Relaxed structures from a DFT study of an ordered monolayer of the sulfonic acid C10H5F17O3S (R-SO3H → RSO3* + H*, R = 1H,1H,2H,2H-perfluorodecyl, H* on a surface anion) on bare α-Al2O3(0001)

They can include metastable forms, forms that only their symmetry keeps from distorting, and reference structures, such as a clean host or a free molecule. Many lattices were held, and may come from another functional. Learned potentials proposed many of the starting structures, and made any amorphous part.

A free molecule (10 C, 17 F, 5 H, 3 O and 1 S atoms), relaxed in rev-vdW-DF2:
36
pbc="F F F"
O -0.181 0.125 -7.537
S -0.902 -0.616 -6.29
O -2.238 -0.105 -6.219
O -0.634 -2.028 -6.399
C 0.036 0.064 -4.921
C -0.561 -0.439 -3.606
C 0.2 0.137 -2.428
F 0.202 1.515 -2.492
F 1.52 -0.273 -2.455
C -0.4 -0.28 -1.051
F -0.617 -1.633 -1.073
F -1.612 0.346 -0.918
C 0.489 0.049 0.198
F 1.067 1.272 0.029
F 1.473 -0.896 0.285
C -0.309 0.063 1.55
F -1.182 -0.986 1.558
F -1.015 1.229 1.623
C 0.612 -0.048 2.818
F 0.983 -1.353 2.973
F 1.728 0.712 2.622
C -0.086 0.432 4.138
F -1.371 -0.029 4.154
F -0.108 1.797 4.148
C 0.629 -0.067 5.44
F 0.288 -1.368 5.657
F 1.983 0.016 5.278
C 0.259 0.745 6.724
F 0.723 0.085 7.809
F 0.818 1.973 6.699
F -1.083 0.872 6.834
H 0.368 -0.537 -8.008
H 1.077 -0.261 -5.052
H -0.027 1.157 -5.014
H -0.513 -1.536 -3.55
H -1.616 -0.134 -3.521

A free molecule (10 C, 17 F, 5 H, 3 O and 1 S atoms), relaxed in rev-vdW-DF2:
36
pbc="F F F"
O -1.12 -0.082 -6.447
S 0.455 -0.487 -6.411
O 0.494 -1.909 -6.247
O 1.107 0.181 -7.504
C 0.975 0.277 -4.874
C 0.249 -0.333 -3.678
C 0.701 0.318 -2.386
F 2.057 0.128 -2.191
F 0.488 1.681 -2.44
C -0.046 -0.241 -1.137
F -1.352 0.171 -1.216
F -0.023 -1.609 -1.207
C 0.54 0.183 0.253
F 0.89 1.5 0.209
F 1.66 -0.562 0.491
C -0.464 -0.025 1.443
F -1.116 -1.211 1.266
F -1.376 0.991 1.423
C 0.23 -0.047 2.85
F 0.843 -1.256 3.012
F 1.173 0.939 2.89
C -0.767 0.173 4.042
F -1.068 1.502 4.119
F -1.916 -0.523 3.796
C -0.198 -0.295 5.425
F 1.11 0.089 5.529
F -0.268 -1.654 5.493
C -0.957 0.28 6.665
F -0.519 -0.354 7.775
F -0.726 1.602 6.807
F -2.288 0.075 6.542
H -1.232 0.646 -7.094
H 0.795 1.356 -4.977
H 2.06 0.099 -4.832
H 0.448 -1.412 -3.62
H -0.839 -0.191 -3.769

A free molecule (10 C, 17 F, 5 H, 3 O and 1 S atoms), relaxed in rev-vdW-DF2:
36
pbc="F F F"
O -0.826 1.207 6.437
S 0.057 -0.16 6.462
O 1.014 -0.043 7.519
O -0.866 -1.265 6.39
C 0.929 0.005 4.907
C -0.019 -0.055 3.713
C 0.753 -0.009 2.409
F 1.659 -1.048 2.355
F 1.477 1.166 2.312
C -0.171 -0.104 1.157
F -0.687 -1.374 1.114
F -1.209 0.775 1.33
C 0.511 0.217 -0.216
F 1.748 -0.356 -0.245
F 0.65 1.572 -0.32
C -0.303 -0.299 -1.456
F -1.631 -0.063 -1.24
F -0.106 -1.645 -1.576
C 0.109 0.393 -2.804
F 1.468 0.512 -2.84
F -0.448 1.638 -2.842
C -0.352 -0.4 -4.078
F 0.487 -1.461 -4.259
F -1.618 -0.87 -3.872
C -0.358 0.464 -5.385
F 0.765 1.243 -5.419
F -1.456 1.27 -5.375
C -0.393 -0.371 -6.707
F -0.636 0.462 -7.743
F -1.376 -1.299 -6.655
F 0.787 -0.99 -6.921
H -1.77 0.952 6.509
H 1.648 -0.828 4.911
H 1.483 0.953 4.965
H -0.606 -0.985 3.734
H -0.716 0.795 3.73

A slab (24 Al, 20 C, 34 F, 10 H, 42 O and 2 S atoms), relaxed in rev-vdW-DF2 with the first 15 atoms held:
132
Lattice="1.7966 12.4468 0 -4.4914 1.5559 0 0 0 42" pbc="T T F"
Al -4.49 1.556 1
Al -0.897 4.668 1
Al -1.796 9.335 1
O -1.574 0.59 1.137
O -3.192 2.625 1.137
O -0.621 3.009 1.137
O -2.472 5.258 1.137
O 0.401 5.737 1.137
O -1.519 7.677 1.137
O 1.121 8.369 1.137
O -0.498 10.404 1.137
O -2.417 12.344 1.137
Al -3.592 4.149 2.002
Al 0.001 7.261 2.002
Al -0.897 11.929 2.002
Al -1.795 2.075 2.294
Al -2.698 6.744 2.296
Al 0.901 9.851 2.309
O -0.217 1.611 3.292
O -2.201 3.658 3.283
O -3.89 5.598 3.275
O -1.121 6.304 3.29
O -3.088 8.343 3.302
O -0.283 8.717 3.309
O -2.004 10.957 3.317
O 0.506 11.448 3.322
O -1.166 13.381 3.312
Al -4.475 1.565 4.198
Al -0.912 4.671 4.153
Al -1.796 9.331 4.203
Al -3.606 4.152 4.619
Al -0.011 7.255 4.64
Al -0.87 11.927 4.649
O -2.297 5.142 5.439
O 0.221 5.609 5.448
O -3.416 2.532 5.529
O -0.642 3.179 5.475
O -3.209 9.828 5.518
O -2.397 12.574 5.489
O -1.365 0.501 5.559
O -1.513 7.914 5.552
O -0.672 10.274 5.554
Al -1.855 2.096 6.447
Al 0.963 9.897 6.402
Al -2.72 6.726 6.466
Al -0.9 4.624 6.705
Al -1.868 9.313 6.83
Al -2.671 13.988 6.842
O -1.35 6.144 7.545
O -1.992 3.514 7.618
O 0.595 4.247 7.61
O -2.91 1.095 7.652
O -2.984 8.213 7.703
O -2.226 10.864 7.656
O 0.629 11.305 7.674
O -0.206 1.567 7.947
O -0.345 8.765 7.963
Al -0.946 11.91 8.22
Al -3.322 4.347 8.305
Al -0.075 6.967 8.315
H 0.048 9.405 8.597
H -0.66 1.284 8.798
O -2.623 5.008 9.927
O -0.523 6.444 10.031
O -1.016 11.797 10.03
O -0.763 0.661 10.35
S -1.468 5.486 10.747
S 0.03 12.272 11.034
O -0.739 4.415 11.37
H -2.762 7.319 11.361
H -3.161 1.662 11.476
O 0.546 11.164 11.801
C -2.222 6.563 11.952
C -0.871 13.364 12.12
H -0.332 7.608 12.296
H -0.917 2.13 12.542
H -2.952 5.943 12.492
H -1.64 12.754 12.614
C -1.165 7.176 12.872
F -2.131 9.348 12.857
C -1.666 1.541 13.091
F -2.988 3.504 13.415
H -0.761 6.416 13.557
H -1.149 0.757 13.666
C -1.774 8.306 13.688
C -2.351 2.462 14.077
F 0.365 9.181 14.163
F -0.453 3.837 14.346
F -2.928 7.868 14.313
F -3.323 1.782 14.779
C -0.796 8.826 14.789
F -1.425 11.118 14.87
C -1.334 3.086 15.088
F -2.52 5.057 15.641
F -0.563 7.754 15.61
F -0.663 2.044 15.666
C -1.259 10.029 15.679
C -1.893 3.992 16.233
F -2.449 9.687 16.252
F 0.918 10.796 16.251
F 0.075 5.298 16.492
C -0.259 10.419 16.833
F -2.79 3.266 16.951
F -0.921 12.699 17.004
C -0.805 4.556 17.222
F -0.065 9.32 17.615
F -0.155 3.499 17.791
F -2.054 6.487 17.834
C -0.733 11.588 17.771
F -1.912 11.214 18.348
C -1.361 5.451 18.388
F 1.446 12.349 18.368
F 0.585 6.821 18.586
C 0.265 11.958 18.93
F -2.221 1.785 19.133
F -2.197 4.687 19.148
C -0.263 6.06 19.336
F 0.46 10.852 19.705
F 0.424 5.031 19.914
F -1.5 8.007 19.945
C -0.211 13.111 19.875
F 0.146 1.531 20.523
C -0.814 6.96 20.491
F -1.373 12.731 20.484
F 1.137 8.354 20.773
C -1.022 1.074 21.021
F -1.649 6.218 21.273
C 0.257 7.587 21.448
F -1.604 2.071 21.728
F 1.016 12.489 21.857
F 0.925 6.63 22.125
F -0.397 8.369 22.34

A slab (24 Al, 20 C, 34 F, 10 H, 42 O and 2 S atoms), relaxed in rev-vdW-DF2 with the first 15 atoms held:
132
Lattice="1.7966 12.4468 0 -4.4914 1.5559 0 0 0 42" pbc="T T F"
Al -4.49 1.556 1
Al -0.897 4.668 1
Al -1.796 9.335 1
O -1.574 0.59 1.137
O -3.192 2.625 1.137
O -0.621 3.009 1.137
O -2.472 5.258 1.137
O 0.401 5.737 1.137
O -1.519 7.677 1.137
O 1.121 8.369 1.137
O -0.498 10.404 1.137
O -2.417 12.344 1.137
Al -3.592 4.149 2.002
Al 0.001 7.261 2.002
Al -0.897 11.929 2.002
Al -1.793 2.081 2.298
Al -2.695 6.739 2.311
Al 0.897 9.85 2.29
O -0.211 1.625 3.297
O -2.187 3.672 3.314
O -3.869 5.604 3.31
O -1.115 6.285 3.314
O -3.103 8.335 3.3
O -0.286 8.713 3.302
O -2.018 10.958 3.284
O 0.504 11.441 3.291
O -1.183 13.378 3.286
Al 0.001 0.005 4.159
Al -0.882 4.677 4.23
Al -1.811 9.327 4.169
Al -3.565 4.158 4.645
Al -0.904 11.93 4.603
Al -0.018 7.246 4.66
O -3.349 2.467 5.496
O -0.607 3.235 5.493
O -1.554 7.878 5.507
O -3.174 9.845 5.498
O -0.729 10.317 5.474
O -2.4 12.545 5.506
O 0.404 12.918 5.459
O -2.29 5.142 5.564
O 0.211 5.635 5.561
Al -1.728 2.085 6.366
Al 0.834 9.885 6.353
Al -2.727 6.731 6.595
Al -2.698 13.963 6.746
Al -1.796 9.3 6.755
Al -0.941 4.662 6.885
O -0.412 1.498 7.549
O -0.217 8.914 7.532
O 0.7 11.276 7.596
O -2.118 3.472 7.71
O 0.587 4.201 7.748
O -2.932 8.284 7.73
O -1.3 6.211 7.764
O -2.074 10.902 7.823
O -1.186 13.43 7.842
Al -3.688 4.102 8.219
Al -0.025 7.313 8.173
H -2.645 1.687 8.446
H -2.773 10.756 8.496
Al -0.6 11.778 8.586
O 0.134 8.02 9.917
O 0.282 12.882 9.871
O -4.135 3.643 10.015
O -0.769 10.364 10.013
S -0.295 0.86 10.609
O -3.852 1.335 10.816
S -0.321 9.176 10.789
H -2.6 8.566 10.864
H -1.295 6.466 11.06
C -1.78 8.5 11.591
O 0.688 9.467 11.775
H -1.598 2.258 11.982
C -1.465 7.053 11.975
F 0.703 4.952 12.115
C -0.927 1.41 12.182
H -0.716 12.374 12.234
H -1.992 9.168 12.44
F -2.291 4.939 12.555
H -0.549 6.994 12.581
C -2.557 6.289 12.701
H -0.052 1.748 12.757
C 0.159 12.669 12.834
H 0.837 11.807 12.906
F -3.032 1.613 14.17
C -2.679 6.599 14.234
C -0.33 13.013 14.223
F -2.225 11.587 14.26
F -3.22 7.856 14.353
F -0.282 3.962 14.496
F -0.26 10.69 14.717
F -1.419 6.637 14.76
F -2.947 4.345 14.942
C -1.037 11.797 14.913
F -1.087 0.984 15.025
C -3.529 5.571 15.062
C -1.305 11.949 16.45
C -3.67 5.884 16.598
F 1.072 9.294 16.577
F 0.218 5.542 16.739
F -1.613 9.583 16.73
F -1.952 13.132 16.652
F -1.268 3.211 16.873
F -2.421 5.955 17.139
C -2.158 10.784 17.087
F -0.101 11.996 17.091
F -3.917 3.579 17.206
C -0.005 3.241 17.389
C -2.249 10.843 18.658
F 0.113 8.192 18.753
C -0.12 3.5 18.933
F -2.572 8.495 19.008
F -2.761 12.06 19.006
F -0.705 4.718 19.12
F -2.247 2.449 19.248
F -0.995 10.737 19.181
C -3.131 9.707 19.301
F -0.454 1.176 19.48
F -3.363 5.083 19.482
C -0.964 2.421 19.703
C -3.276 9.805 20.86
F -0.863 7.031 20.966
F 0.623 9.432 21.181
C -1.01 2.622 21.257
F -3.515 7.464 21.384
F -2.042 9.764 21.439
C 0.367 7.105 21.516
F -1.419 3.867 21.582
F -1.886 1.729 21.772
F 0.203 2.404 21.808
F 0.238 7.379 22.834

A slab (24 Al, 20 C, 34 F, 10 H, 42 O and 2 S atoms), relaxed in rev-vdW-DF2 with the first 15 atoms held:
132
Lattice="1.7966 12.4468 0 -4.4914 1.5559 0 0 0 42" pbc="T T F"
Al -4.49 1.556 1
Al -0.897 4.668 1
Al -1.796 9.335 1
O -1.574 0.59 1.137
O -3.192 2.625 1.137
O -0.621 3.009 1.137
O -2.472 5.258 1.137
O 0.401 5.737 1.137
O -1.519 7.677 1.137
O 1.121 8.369 1.137
O -0.498 10.404 1.137
O -2.417 12.344 1.137
Al -3.592 4.149 2.002
Al 0.001 7.261 2.002
Al -0.897 11.929 2.002
Al -1.795 2.075 2.298
Al -2.697 6.744 2.295
Al 0.901 9.85 2.308
O -0.218 1.61 3.298
O -2.203 3.658 3.288
O -3.891 5.593 3.278
O -1.123 6.302 3.283
O -3.086 8.341 3.295
O -0.281 8.717 3.301
O -2 10.96 3.312
O 0.507 11.449 3.324
O -1.166 13.382 3.318
Al -4.477 1.562 4.2
Al -0.913 4.676 4.153
Al -1.792 9.33 4.194
Al -3.611 4.156 4.625
Al 0 7.253 4.638
Al -0.871 11.923 4.652
O -2.295 5.142 5.447
O 0.215 5.604 5.433
O -3.419 2.538 5.546
O -0.654 3.174 5.488
O -1.501 7.904 5.535
O -3.192 9.835 5.491
O -2.399 12.57 5.5
O -1.369 0.499 5.569
O -0.663 10.27 5.552
Al 0.959 9.871 6.42
Al -1.859 2.1 6.46
Al -2.71 6.738 6.457
Al -0.905 4.637 6.709
Al -1.857 9.302 6.809
Al -2.677 13.974 6.837
O 0.607 4.241 7.562
O -1.337 6.133 7.591
O -3.011 8.224 7.615
O -2.913 1.099 7.665
O -1.992 3.525 7.664
O -2.211 10.848 7.653
O 0.636 11.3 7.689
O -0.311 8.75 7.924
O -0.224 1.557 7.958
Al -0.945 11.904 8.203
Al -3.363 4.349 8.286
Al -0.055 6.926 8.41
H -0.025 9.397 8.605
H -0.686 1.28 8.801
O -2.934 5.164 9.992
O 0.528 5.873 9.967
O -1.507 7.25 9.977
O -1.041 11.784 10.021
S -2.776 6.623 10.345
O -0.799 0.649 10.413
S -0.012 12.23 11.047
H -3.205 1.608 11.534
O 0.491 11.1 11.795
H -3.001 8.833 11.959
C -2.808 6.656 12.125
C -0.939 13.277 12.156
H 0.68 4.757 12.421
H -2.063 5.928 12.479
C -2.5 8.086 12.596
H -1.42 8.284 12.562
H -1.731 12.654 12.597
H -0.958 1.956 12.699
C -1.767 1.395 13.193
F -3.049 3.388 13.478
H -1.309 0.58 13.775
F 1.279 9.081 13.838
F 0.096 6.64 14.009
C -3.009 8.288 14.01
C -2.467 2.324 14.159
F -0.6 3.708 14.511
F -1.26 9.816 14.479
C -2.614 9.675 14.61
F -3.481 1.658 14.811
F -2.542 7.298 14.84
C -1.483 2.921 15.215
F -0.811 1.869 15.769
F -2.788 4.8 15.831
F 1.027 10.659 15.968
C -2.993 9.885 16.119
F 0.168 8.062 16.266
C -2.085 3.769 16.382
F -1.393 11.621 16.486
F -0.197 5.19 16.678
C -2.712 11.328 16.678
F -2.282 8.989 16.86
F -2.924 2.961 17.09
C -1.03 4.372 17.381
F -0.324 3.332 17.911
F -2.323 6.255 18.042
F 1.085 12.296 18.05
C -3.042 11.495 18.21
F 0.122 9.678 18.391
C -1.638 5.2 18.571
F -1.396 13.162 18.68
C -2.735 12.923 18.79
F 0.264 6.597 18.916
F -2.317 10.586 18.918
F -2.487 4.388 19.263
C -0.588 5.774 19.59
F 0.104 4.726 20.126
F -0.465 1.519 20.174
F -1.868 7.665 20.28
C 1.359 11.556 20.297
F 0.006 11.452 20.419
C -1.197 6.587 20.781
C -0.012 0.485 20.914
F -3.159 2.128 21.014
F -2.552 12.141 21.058
F 0.714 7.985 21.24
F -2.055 5.788 21.477
C -0.172 7.151 21.823
F -0.541 0.574 22.156
F 0.493 6.155 22.443
F -0.868 7.847 22.753

A slab (16 Al, 10 C, 17 F, 5 H, 27 O and 1 S atoms), relaxed in rev-vdW-DF2 with the first 10 atoms held:
76
Lattice="2.6948 7.7793 0 -4.4914 1.5559 0 0 0 42" pbc="T T F"
Al -4.49 1.556 1
Al -0.897 4.668 1
O -1.574 0.59 1.137
O -3.192 2.625 1.137
O -0.621 3.009 1.137
O -2.472 5.258 1.137
O 0.401 5.737 1.137
O -1.519 7.677 1.137
Al -3.592 4.149 2.002
Al 0.001 7.261 2.002
Al -1.794 2.071 2.3
Al 1.797 5.19 2.3
O -0.212 1.609 3.305
O -2.197 3.656 3.291
O 0.608 4.042 3.279
O -1.115 6.3 3.287
O 1.403 6.791 3.309
O -0.271 8.721 3.328
Al -0.904 4.677 4.156
Al -1.798 9.329 4.222
Al 0.898 2.598 4.618
Al 0.009 7.258 4.65
O -2.273 5.125 5.447
O -0.629 3.175 5.472
O 0.252 5.609 5.457
O -1.506 7.908 5.519
O -1.365 0.502 5.576
O -3.431 2.538 5.567
Al -1.869 2.094 6.371
Al -2.671 6.732 6.466
Al -0.845 4.611 6.717
Al -1.741 9.306 6.913
O -1.295 6.136 7.537
O -1.928 3.463 7.634
O 0.658 4.229 7.6
O -2.845 1.041 7.714
O 1.598 6.675 7.748
O -0.073 1.549 8.14
Al -0.033 7.114 8.183
Al -3.22 4.369 8.344
H -0.938 1.714 8.578
O -2.509 5.061 9.933
O -0.412 6.508 9.927
S -1.452 5.761 10.731
H 1.782 6.159 10.757
C -2.285 7.096 11.562
O -0.832 4.877 11.681
F -0.305 0.648 11.772
H -0.344 8.042 11.833
H 1.387 5.099 12.145
C -1.259 7.847 12.411
C -1.786 9.192 12.866
F -2.324 2.35 12.955
F 0.406 2.846 13.3
H -0.983 7.259 13.298
F 1.546 7.477 13.596
C -3.429 2.168 13.741
C 0.658 2 14.339
F -1.622 4.406 14.527
F -3.119 1.329 14.78
F 1.082 4.915 14.852
F -0.473 1.825 15.084
C -2.751 4.218 15.269
C 1.334 4.052 15.883
F -0.946 6.475 16.059
F -2.496 3.367 16.304
F 1.735 6.971 16.43
F 0.208 3.877 16.629
C -2.071 6.27 16.808
C 2.014 6.091 17.432
F -0.263 8.575 17.674
F -1.796 5.418 17.836
F 0.907 5.912 18.21
C -1.406 8.332 18.348
F -0.121 0.179 18.765
F -1.134 7.574 19.431

A slab (16 Al, 10 C, 17 F, 5 H, 27 O and 1 S atoms), relaxed in rev-vdW-DF2 with the first 10 atoms held:
76
Lattice="2.6948 7.7793 0 -4.4914 1.5559 0 0 0 42" pbc="T T F"
Al -4.49 1.556 1
Al -0.897 4.668 1
O -1.574 0.59 1.137
O -3.192 2.625 1.137
O -0.621 3.009 1.137
O -2.472 5.258 1.137
O 0.401 5.737 1.137
O -1.519 7.677 1.137
Al -3.592 4.149 2.002
Al 0.001 7.261 2.002
Al -1.795 2.071 2.3
Al 1.797 5.189 2.3
O -0.212 1.609 3.305
O -2.197 3.657 3.291
O 0.609 4.043 3.278
O -1.116 6.301 3.287
O 1.402 6.792 3.309
O -0.272 8.721 3.33
Al -0.902 4.678 4.156
Al 2.692 7.773 4.223
Al 0.899 2.6 4.616
Al 0.007 7.258 4.651
O -0.629 3.175 5.468
O -2.271 5.126 5.45
O 0.254 5.609 5.455
O -1.507 7.909 5.522
O -1.366 0.502 5.575
O -3.436 2.54 5.566
Al -1.873 2.094 6.36
Al -2.668 6.732 6.472
Al -0.841 4.612 6.716
Al -1.744 9.307 6.918
O -1.286 6.134 7.545
O -1.924 3.457 7.629
O 0.661 4.223 7.595
O -2.845 1.043 7.714
O 1.595 6.675 7.748
O -0.07 1.544 8.155
Al -0.032 7.121 8.197
Al -3.219 4.362 8.338
H -0.944 1.759 8.552
O -2.492 5.081 9.894
O -0.452 6.586 9.972
S -1.294 5.536 10.666
O -0.507 4.426 11.141
H 1.82 6.715 11.103
H -0.968 8.295 11.633
C -1.975 7.944 11.892
C -1.99 6.421 12.06
H 1.483 4.47 12.169
F -1.473 1.336 12.511
F -3.766 2.735 12.655
H -1.376 6.109 12.914
C 2.111 7.025 13.206
C -0.448 0.81 13.252
F 0.788 6.724 13.491
F -1.515 3.476 14.159
F -1.63 8.056 14.235
F 0.696 3.434 14.269
C -0.469 1.397 14.71
C -0.455 2.962 14.84
F -1.586 0.923 15.336
F -3.858 2.484 15.358
F -1.126 5.664 15.624
F 0.998 5.321 16.158
C -0.507 3.472 16.336
C -0.29 5.021 16.491
F -1.72 3.148 16.864
F 0.457 2.839 17.055
F -0.731 7.861 17.219
C -0.554 5.576 17.936
C -0.141 7.073 18.143
F 1.198 7.23 18.07
F -1.882 5.487 18.216
F 0.132 4.83 18.849
F -0.552 7.46 19.372

A slab (16 Al, 10 C, 17 F, 5 H, 27 O and 1 S atoms), relaxed in rev-vdW-DF2 with the first 10 atoms held:
76
Lattice="2.6948 7.7793 0 -4.4914 1.5559 0 0 0 42" pbc="T T F"
Al -4.49 1.556 1
Al -0.897 4.668 1
O -1.574 0.59 1.137
O -3.192 2.625 1.137
O -0.621 3.009 1.137
O -2.472 5.258 1.137
O 0.401 5.737 1.137
O -1.519 7.677 1.137
Al -3.592 4.149 2.002
Al 0.001 7.261 2.002
Al -1.796 2.078 2.299
Al -2.692 6.738 2.3
O -0.218 1.632 3.287
O -2.19 3.679 3.309
O 0.626 4.052 3.33
O -1.11 6.276 3.304
O 1.396 6.767 3.292
O -0.289 8.709 3.277
Al -0.003 0.009 4.155
Al -0.902 4.66 4.222
Al 0.002 7.264 4.617
Al -3.585 4.146 4.653
O -3.341 2.496 5.456
O -0.609 3.239 5.524
O -1.525 7.842 5.468
O 1.321 8.237 5.452
O -2.264 5.167 5.572
O 0.16 5.648 5.567
Al 1.725 5.201 6.361
Al -1.771 2.067 6.473
Al -1.74 9.283 6.713
Al -0.842 4.63 6.919
O -0.393 1.466 7.55
O -2.936 1.116 7.598
O 1.674 6.564 7.625
O -2.006 3.561 7.748
O 0.75 4.149 7.717
O -0.968 6.209 8.139
Al -3.63 4.005 8.219
Al 0.376 7.47 8.312
H -1.841 6.384 8.557
O 1.077 8.115 9.91
O 0.412 1.876 9.982
S -0.687 1.198 10.739
H -1.053 8.706 11.018
O -1.417 2.105 11.581
C -4.35 1.516 11.725
H 1.037 6.522 11.757
F -1.388 6.478 12.185
H -3.668 2.056 12.396
C 1.796 6.897 12.459
F 0.568 4.29 12.772
C -2.065 7.244 13.122
H 1.283 7.49 13.23
C 1.343 4.776 13.789
F -1.913 4.31 13.874
F -1.141 7.639 14.066
F -0.066 2.174 14.27
F 0.587 5.592 14.588
C -2.667 5.127 14.664
C 0.666 2.708 15.293
F -2.592 2.241 15.467
F -1.909 5.623 15.684
F 1.905 7.937 15.847
F -0.12 3.532 16.042
C -3.358 3.084 16.221
C -0.032 0.682 16.856
F -0.62 7.969 17.025
F -2.619 3.604 17.241
F 1.164 5.885 17.494
F -0.797 1.511 17.623
C -1.369 8.832 17.77
C 1.98 6.425 18.424
F -3.315 1.547 18.797
F -1.929 6.975 19.117
F 1.248 7.169 19.28

A slab (40 Al, 20 C, 34 F, 10 H, 66 O and 2 S atoms), relaxed in rev-vdW-DF2 with the first 25 atoms held:
172
Lattice="-9.881 7.7793 0 -2.6948 -7.7793 0 0 0 42" pbc="T T F"
Al -2.694 -7.779 1
Al -3.592 -3.111 1
Al -8.084 -1.556 1
Al -4.49 1.556 1
Al -8.982 3.112 1
O -5.887 -5.154 1.137
O -3.316 -4.77 1.137
O -7.807 -3.214 1.137
O -5.167 -2.522 1.137
O -2.294 -2.043 1.137
O -9.658 -0.966 1.137
O -6.786 -0.487 1.137
O -4.214 -0.102 1.137
O -1.574 0.59 1.137
O -11.277 1.069 1.137
O -8.705 1.453 1.137
O -6.065 2.146 1.137
O -10.557 3.702 1.137
O -7.684 4.181 1.137
O -9.604 6.121 1.137
Al -1.796 -5.186 2.002
Al -6.287 -3.63 2.002
Al -2.694 -0.518 2.002
Al -7.185 1.038 2.002
Al -8.084 5.705 2.002
Al -4.486 -5.704 2.302
Al -5.395 -1.032 2.294
Al -9.883 0.52 2.302
Al -6.29 3.63 2.301
Al -10.771 5.18 2.309
O -2.931 -6.167 3.325
O -4.888 -4.114 3.296
O -2.088 -3.715 3.331
O -6.561 -2.174 3.277
O -3.798 -1.5 3.299
O -1.294 -0.993 3.307
O -11.063 -0.627 3.283
O -8.304 0.081 3.28
O -5.761 0.563 3.311
O -2.983 0.932 3.301
O -10.287 2.113 3.312
O -7.474 2.486 3.313
O -4.704 3.177 3.292
O -9.195 4.721 3.31
O -6.688 5.215 3.291
Al -3.616 -3.125 4.209
Al -8.088 -1.538 4.153
Al -12.538 -0.022 4.217
Al -4.482 1.584 4.215
Al -8.998 3.103 4.23
Al -2.694 -0.52 4.512
Al -6.264 -3.626 4.622
Al -7.2 1.051 4.638
Al -1.801 -5.184 4.669
Al -8.088 5.686 4.654
O -7.789 -2.984 5.427
O -6.983 -0.586 5.43
O -3.337 -4.534 5.527
O -4.96 -2.61 5.493
O -9.474 -1.078 5.462
O -11.486 0.952 5.503
O -5.88 2.04 5.522
O -3.394 2.535 5.514
O -10.367 3.599 5.531
O -7.84 4.013 5.543
O -9.61 6.318 5.492
O -4.153 0.055 5.562
O -1.507 0.437 5.611
O -8.685 1.668 5.572
O -2.496 -2.026 5.654
Al -6.189 3.688 6.343
Al -5.477 -1.026 6.404
Al -9.888 0.499 6.542
Al -4.536 -5.648 6.617
Al -10.697 5.152 6.611
Al -8.135 -1.575 6.741
Al -3.598 -3.169 6.841
Al -12.526 -0.007 6.855
Al -4.526 1.586 6.877
Al -8.962 3.059 6.878
Al -2.602 -0.471 7.093
O -6.569 -1.97 7.542
O -11.021 -0.474 7.638
O -8.509 -0.084 7.634
O -5.641 0.411 7.629
O -6.546 5.025 7.605
O -3.094 -6.229 7.659
O -4.806 -4.146 7.745
O -2.065 -3.563 7.701
O -3.948 -1.538 7.695
O -1.101 -1.122 7.686
O -2.993 1.126 7.674
O -10.133 1.985 7.698
O -4.944 3.125 7.7
O -9.288 4.604 7.726
Al -11.685 2.567 8.145
Al -6.383 -3.553 8.228
O -7.529 2.422 8.153
Al -8.025 5.716 8.243
Al -7.166 0.635 8.394
H -4.231 -1.42 8.643
H -6.908 3.068 8.559
H -0.901 -1.468 9.845
H -9.933 4.046 9.934
O -6.6 -2.867 9.977
O -7.091 -0.379 9.993
O -7.929 5.709 10.045
F -1.948 -5.122 10.069
O -4.793 -1.219 10.279
S -6.201 -1.499 10.481
F -2.908 -3.198 10.696
O -11.425 0.176 10.671
C -10.42 5.943 10.821
C -10.383 4.414 10.871
C -1.865 -4.002 11.012
S -8.747 6.563 11.045
F -3.919 -5.977 11.508
H -8.572 -2.283 11.588
H -1.126 -1.39 11.639
H -9.749 4.065 11.702
C -6.564 -1.609 12.219
C -2.128 -4.64 12.408
F -4.594 3.342 12.435
O -8.321 6.209 12.379
C -7.977 -2.152 12.505
F -7.315 3.453 12.504
C -3.54 -5.304 12.626
H -5.765 -2.249 12.621
H -6.418 -0.59 12.605
F -11.023 2.24 12.666
F -4.443 -4.296 12.852
H -8.539 -1.449 13.133
F -2.968 0.601 13.125
C -7.906 -3.486 13.224
F -2.006 -3.602 13.299
F -2.803 -7.368 13.56
F -8.326 1.108 13.579
C -6.606 3.736 13.648
C -3.568 -6.282 13.855
F -5.824 1.487 13.947
C -2.308 0.995 14.257
F -7.142 -3.359 14.373
F -7.244 4.704 14.361
C -6.609 2.446 14.533
F -1.732 -1.295 14.638
F -4.492 -0.963 14.721
C -8.054 1.824 14.715
F -2.984 2.027 14.833
F -8.985 2.811 14.839
F -3.021 -5.627 14.923
F -9.984 -0.344 14.938
C -2.287 -0.215 15.26
F -6.078 2.751 15.749
C -3.694 -0.655 15.791
F -7.22 -0.088 15.847
C -8.184 0.879 15.961
F -3.238 -3.004 16.082
C -9.586 0.186 16.128
F -1.512 0.131 16.331
F -8.993 5.896 16.432
F -4.258 0.368 16.491
F -10.49 1.14 16.505
F -8.857 -2.008 16.732
C -3.691 -1.909 16.728
F -4.963 -2.139 17.125
F -7.957 1.61 17.089
C -9.597 -0.962 17.197
C -8.325 6.264 17.547
F -2.926 -1.692 17.82
F -11.748 -0.592 18.212
F -8.178 5.179 18.341
F -9.038 -0.51 18.359
